Relaxed structures from a DFT study of Fe on Ga's site next to a vacancy of N in GaN (P63mc)

They can include metastable forms, forms that only their symmetry keeps from distorting, and reference structures, such as a clean host or a free molecule. Many lattices were held, and may come from another functional. Learned potentials proposed many of the starting structures, and made any amorphous part.

A supercell with the defect (1 Fe, 77 Ga and 77 N atoms, charge +2, net moment 4 μB), relaxed in HSE06:
155
Lattice="11.1438 -2.7574 5.1846 -1.592 -8.2721 10.3692 6.3679 -5.5148 -10.3692" pbc="T T T"
N 7.96 -6.438 -8.419
Ga 6.36 -7.357 -7.775
N 6.367 -7.353 -5.824
N 9.555 -7.356 -5.815
N 12.735 -7.344 -5.831
N 4.766 -4.605 -5.832
Ga 6.373 -9.187 -5.182
Ga 9.551 -9.195 -5.176
Ga 4.775 -6.439 -5.189
Ga 7.96 -6.443 -5.182
Ga 11.145 -6.433 -5.177
N 6.366 -9.192 -3.23
N 9.552 -9.195 -3.227
N 12.733 -9.191 -3.234
N 15.918 -9.195 -3.231
N 4.774 -6.439 -3.236
N 7.96 -6.439 -3.233
N 11.143 -6.434 -3.23
N 3.178 -3.675 -3.239
N 6.368 -3.712 -3.247
Ga 4.779 -10.107 -2.585
Ga 7.958 -10.105 -2.595
Ga 11.144 -10.106 -2.593
Ga 14.323 -10.108 -2.6
Ga 6.367 -7.354 -2.594
Ga 9.554 -7.356 -2.593
Ga 12.732 -7.355 -2.593
Ga 15.912 -7.358 -2.603
Ga 4.75 -4.609 -2.603
Ga 7.984 -4.61 -2.6
N 4.736 -4.588 -0.665
N 7.999 -4.59 -0.664
N 6.367 -12.867 -0.633
N 4.777 -10.107 -0.633
N 7.96 -10.101 -0.64
N 11.144 -10.123 -0.638
N 14.321 -10.108 -0.645
N 3.181 -7.356 -0.637
N 9.557 -7.356 -0.641
N 12.733 -7.357 -0.641
N 6.368 -7.345 -0.639
N 11.152 -4.594 -0.638
N 3.163 -1.847 -0.648
Ga 4.772 -11.939 0.011
Ga 7.931 -11.911 0.003
Ga 11.144 -11.938 0.023
Ga 14.356 -11.915 0.006
Ga 3.188 -9.189 0.011
Ga 6.364 -9.181 0.003
Ga 9.558 -9.188 0
Ga 12.732 -9.188 0.001
Ga 4.769 -6.439 -0.003
Ga 7.969 -6.442 -0.003
Ga 11.146 -6.436 -0.002
Ga 14.32 -6.44 -0.01
Ga 3.165 -3.694 0.011
Ga 9.568 -3.693 0.012
Ga 1.534 -0.915 0.003
Fe 6.367 -3.867 0.063
N 7.965 -11.95 1.95
N 7.962 -6.426 1.95
N 9.544 -14.699 1.968
N 14.326 -11.951 1.953
N 4.778 -11.948 1.966
N 11.145 -11.948 1.963
N 3.187 -9.191 1.968
N 6.368 -9.188 1.962
N 9.554 -9.19 1.952
N 12.737 -9.192 1.953
N 1.592 -6.432 1.952
N 4.775 -6.425 1.951
N 11.142 -6.434 1.951
N 3.179 -3.677 1.957
N 6.367 -3.661 1.981
N 9.553 -3.674 1.957
Ga 6.371 -12.872 2.586
Ga 9.555 -12.838 2.622
Ga 12.736 -12.836 2.626
Ga 4.778 -10.109 2.594
Ga 7.966 -10.104 2.585
Ga 11.145 -10.098 2.597
Ga 14.327 -10.107 2.595
Ga 9.551 -7.351 2.59
Ga 12.728 -7.356 2.59
Ga 3.184 -7.345 2.584
Ga 6.369 -7.341 2.582
Ga 1.584 -4.599 2.595
Ga 4.765 -4.596 2.606
Ga 7.968 -4.597 2.605
Ga 11.143 -4.604 2.588
Ga 3.158 -1.86 2.621
Ga 6.367 -1.842 2.597
N 6.38 -12.879 4.538
N 1.586 -10.115 4.543
N 7.971 -10.114 4.541
N 11.145 -10.111 4.547
N 9.546 -7.354 4.545
N 12.724 -7.351 4.544
N 3.187 -7.344 4.545
N 6.37 -7.343 4.542
N 1.591 -4.594 4.548
N 11.128 -4.602 4.541
N 14.329 -15.624 4.559
N 9.555 -12.867 4.554
N 12.738 -12.865 4.56
N 4.779 -10.114 4.583
N 4.773 -4.595 4.553
N 7.956 -4.594 4.552
Ga 4.776 -11.994 5.127
Ga 3.155 -9.176 5.131
Ga 6.401 -9.173 5.131
Ga 12.733 -14.704 5.192
Ga 7.963 -11.95 5.182
Ga 11.145 -11.943 5.194
Ga 9.561 -9.188 5.182
Ga 12.734 -9.19 5.183
Ga 1.598 -6.426 5.184
Ga 4.779 -6.429 5.182
Ga 7.964 -6.429 5.184
Ga 11.135 -6.44 5.186
Ga 6.365 -3.672 5.182
Ga 9.542 -3.679 5.191
N 12.732 -14.708 7.139
N 7.964 -11.947 7.134
N 11.144 -11.948 7.142
N 3.173 -9.19 7.142
N 6.381 -9.19 7.141
N 9.553 -9.19 7.14
N 1.594 -6.436 7.143
N 4.776 -6.439 7.143
N 7.957 -6.439 7.142
N 11.141 -6.434 7.139
Ga 4.777 -10.133 7.374
Ga 9.558 -12.872 7.777
Ga 12.731 -12.871 7.769
Ga 1.574 -10.124 7.76
Ga 7.981 -10.122 7.762
Ga 11.15 -10.111 7.771
Ga 0.003 -7.353 7.779
Ga 9.553 -7.352 7.774
Ga 3.186 -7.341 7.763
Ga 6.367 -7.341 7.764
N 7.98 -10.119 9.723
N 11.159 -10.115 9.728
N 3.193 -7.361 9.727
N 6.356 -7.364 9.727
N 9.55 -7.354 9.733
Ga 11.144 -11.952 10.368
Ga 9.609 -9.183 10.375
Ga 2.906 -9.054 10.483
Ga 6.644 -9.056 10.486
N 11.144 -11.947 12.325
N 6.376 -9.184 12.34
N 9.552 -9.191 12.325
Ga 7.986 -10.129 12.993
